Relaxed surfaces of WSSe (P-6m2)

Miller indices refer to the conventional cell with roughly a = 3.2 Å, c = 12.7 Å. A slab's termination, or an adsorbate's site, needn't be the most stable one. Unless it was free, the lattice is the bulk crystal's, which may come from another functional.

A (0001) slab (2 S, 2 Se and 2 W atoms), relaxed in r2SCAN+rVV10 with the first 2 atoms held:
6
Lattice="3.2321 0 0 -1.616 2.799 0 0 0 24.3856" pbc="T T F"
Se 0 1.866 10.75
S 1.616 0.933 13.931
Se 0 1.866 7.372
W 1.616 0.933 9.06
W 0 1.866 15.473
S 1.616 0.933 17.014

A (11-28) slab (40 S, 40 Se and 40 W atoms), relaxed in r2SCAN+rVV10:
120
Lattice="11.1962 0 0 0 18.2111 0 0 0 26.2451" pbc="T T F"
Se 10.025 4.215 6.74
Se 4.486 3.838 7.108
Se 1.866 1.095 7.192
S 6.73 12.663 7.345
Se 7.471 1.858 7.371
S 9.386 10.061 7.452
S 3.502 10.194 7.599
S 1.216 13.204 7.641
W 0.696 3.161 7.687
W 10.496 12.025 7.912
Se 4.682 18.207 8.35
Se 10.29 18.144 8.366
W 3.689 2.286 8.531
W 9.78 2.304 8.527
S 6.486 9.175 8.61
W 7.697 11.285 8.643
S 0.857 8.983 8.72
W 1.747 11.195 8.779
Se 7.485 3.471 9.072
Se 1.901 16.958 9.614
Se 7.468 17.041 9.565
W 0.968 1.078 9.692
W 6.48 1.136 9.662
Se 1.867 3.57 9.761
S 3.717 7.924 9.788
S 9.281 7.898 9.815
W 4.57 10.18 9.776
S 3.618 12.341 9.804
W 10.239 10.095 9.876
S 9.374 12.423 9.879
W 9.344 0.004 10.759
Se 4.675 2.407 10.821
S 6.503 11.295 10.771
Se 4.687 15.842 10.764
Se 10.261 15.846 10.762
W 3.754 18.203 10.766
Se 10.307 2.381 10.887
S 0.897 6.767 10.913
S 6.508 6.801 10.885
W 1.854 8.968 10.927
W 7.443 9.025 10.883
S 0.918 11.189 10.985
Se 1.878 14.658 11.933
Se 7.468 14.664 11.934
W 6.567 17.03 11.941
Se 1.904 1.129 12.02
Se 7.475 1.187 11.959
S 3.712 5.657 12.017
S 9.284 5.656 12.008
W 4.652 7.871 12.008
W 10.232 7.865 12.027
S 3.721 10.08 12.013
W 0.958 17.007 11.957
S 9.271 10.077 12.061
S 0.905 4.532 13.108
S 6.506 4.508 13.141
W 1.842 6.739 13.123
W 7.428 6.739 13.123
S 0.905 8.946 13.137
S 6.506 8.969 13.104
Se 4.685 13.491 13.115
Se 10.264 13.495 13.122
W 3.754 15.844 13.123
W 9.339 15.844 13.123
Se 4.685 18.198 13.13
Se 10.264 18.194 13.123
S 3.721 3.398 14.232
S 9.271 3.401 14.184
W 4.652 5.606 14.237
W 10.232 5.613 14.218
S 3.712 7.821 14.228
S 9.284 7.821 14.237
Se 1.904 12.348 14.225
Se 7.475 12.291 14.286
W 0.958 14.682 14.288
W 6.567 14.658 14.304
Se 1.878 17.03 14.312
Se 7.468 17.025 14.311
S 0.918 2.288 15.26
W 1.854 4.51 15.318
S 0.897 6.71 15.332
W 7.443 4.452 15.362
S 6.508 6.677 15.36
Se 4.675 11.07 15.424
Se 10.307 11.096 15.358
S 6.503 2.183 15.474
W 3.754 13.486 15.479
W 9.344 13.474 15.486
Se 4.687 15.847 15.481
Se 10.261 15.843 15.483
S 3.618 1.136 16.441
S 9.374 1.054 16.366
W 10.239 3.382 16.369
S 9.281 5.579 16.43
W 4.57 3.297 16.469
S 3.717 5.553 16.457
Se 1.867 9.907 16.484
W 6.48 12.342 16.584
W 0.968 12.399 16.553
Se 1.901 14.731 16.631
Se 7.468 14.647 16.68
Se 7.485 10.006 17.173
W 1.747 2.282 17.467
S 0.857 4.494 17.525
W 7.697 2.192 17.603
S 6.486 4.303 17.635
W 3.689 11.191 17.714
W 9.78 11.173 17.718
Se 4.682 13.481 17.895
Se 10.29 13.544 17.879
W 10.496 1.452 18.333
S 1.216 0.274 18.604
S 3.502 3.284 18.646
W 0.696 10.316 18.558
S 9.386 3.416 18.793
S 6.73 0.815 18.9
Se 7.471 11.62 18.875
Se 4.486 9.64 19.137
Se 1.866 12.382 19.054
Se 10.025 9.263 19.505

A (10-13) slab (20 S, 20 Se and 20 W atoms), relaxed in r2SCAN+rVV10 with the first 22 atoms held:
60
Lattice="6.4641 0 0 1.616 15.3302 0 0 0 26.449" pbc="T T F"
W 1.616 2.81 11.418
W 4.848 2.81 11.418
Se 3.232 4.735 11.563
Se 6.464 4.735 11.563
S 3.232 8.418 11.744
S 6.464 8.418 11.744
W 1.616 10.22 11.809
W 4.848 10.22 11.809
Se 1.616 0.374 12.054
Se 4.848 0.374 12.054
S 3.232 10.999 13.434
S 6.464 10.999 13.434
W 3.232 1.277 13.76
W 6.464 1.277 13.76
Se 1.616 3.202 13.905
Se 4.848 3.202 13.905
S 1.616 6.885 14.086
S 4.848 6.885 14.086
W 3.232 8.686 14.15
W 6.464 8.686 14.15
Se 1.616 14.171 14.395
Se 4.848 14.171 14.395
Se 1.616 3.614 7.344
Se 4.848 5.501 7.692
S 3.259 12.933 7.863
S 6.44 12.933 7.862
W 3.211 4.397 9.097
W 6.485 4.397 9.097
Se 1.616 6.315 9.209
S 4.848 9.858 9.35
S 1.617 10.033 9.357
W 3.382 11.712 9.588
W 6.315 11.711 9.586
Se 3.242 1.959 9.653
Se 6.454 1.96 9.653
S 1.615 12.557 11.049
S 4.85 12.619 11.201
S 4.848 9.511 15.746
S 1.616 9.488 15.76
W 3.232 14.989 16.172
W 6.464 14.973 16.163
Se 3.256 1.585 16.274
Se 6.439 1.585 16.274
S 3.229 5.353 16.375
S 6.467 5.353 16.376
W 4.848 7.214 16.441
W 1.616 7.202 16.478
Se 3.231 12.495 16.581
Se 6.464 12.485 16.948
S 3.261 8.042 18.122
S 6.435 8.041 18.122
W 1.847 13.489 18.373
W 4.617 13.488 18.372
Se 1.616 0.195 18.649
W 3.453 5.789 18.598
W 6.243 5.789 18.598
Se 6.464 15.183 18.774
S 4.848 4.323 19.731
Se 3.232 12.295 20.033
S 1.616 5.582 20.052

A (10-11) slab (20 S, 20 Se and 20 W atoms), relaxed in r2SCAN+rVV10 with the first 22 atoms held:
60
Lattice="6.4641 0 0 1.616 13.1278 0 0 0 28.4134" pbc="T T F"
W 3.232 11.735 11.832
W 6.464 11.735 11.832
S 1.616 10.029 12.415
S 4.848 10.029 12.415
Se 1.616 3.222 12.839
Se 4.848 3.222 12.839
S 1.616 13.043 13.073
S 4.848 13.043 13.073
Se 1.616 6.524 13.56
Se 4.848 6.524 13.56
W 3.232 4.674 14.111
W 6.464 4.674 14.111
W 1.616 11.138 14.567
W 4.848 11.138 14.567
S 3.232 9.433 15.15
S 6.464 9.433 15.15
Se 3.232 2.625 15.574
Se 6.464 2.625 15.574
S 3.232 12.447 15.808
S 6.464 12.447 15.808
Se 3.232 5.928 16.295
Se 6.464 5.928 16.295
Se 4.849 6.284 6.87
S 1.641 12.812 7.164
S 4.824 12.822 7.166
Se 1.615 4.472 7.285
Se 1.62 7.695 7.961
W 3.205 5.885 8.604
W 6.494 5.881 8.603
W 1.764 12.326 9.219
W 4.7 12.33 9.22
S 6.463 10.679 9.611
S 3.233 10.523 9.667
Se 3.238 3.836 10.026
Se 6.457 3.835 10.027
S 4.849 0.515 10.282
S 1.615 0.631 10.399
Se 3.236 7.136 10.758
Se 6.46 7.141 10.752
W 4.849 5.281 11.328
W 1.615 5.271 11.363
W 1.616 4.069 16.898
W 4.848 4.067 16.914
W 3.231 10.542 17.246
W 6.465 10.549 17.28
S 1.613 8.772 17.82
S 4.852 8.781 17.815
Se 4.847 1.907 18.232
S 1.644 11.885 18.548
S 4.821 11.889 18.544
Se 1.616 2.048 18.553
Se 4.847 5.478 19.026
Se 1.616 5.219 19.257
W 3.46 3.494 19.526
W 6.235 3.494 19.525
W 1.846 9.931 19.765
W 4.621 9.937 19.764
S 6.467 10.213 21.2
S 3.237 8.972 21.354
Se 4.848 3.032 21.515
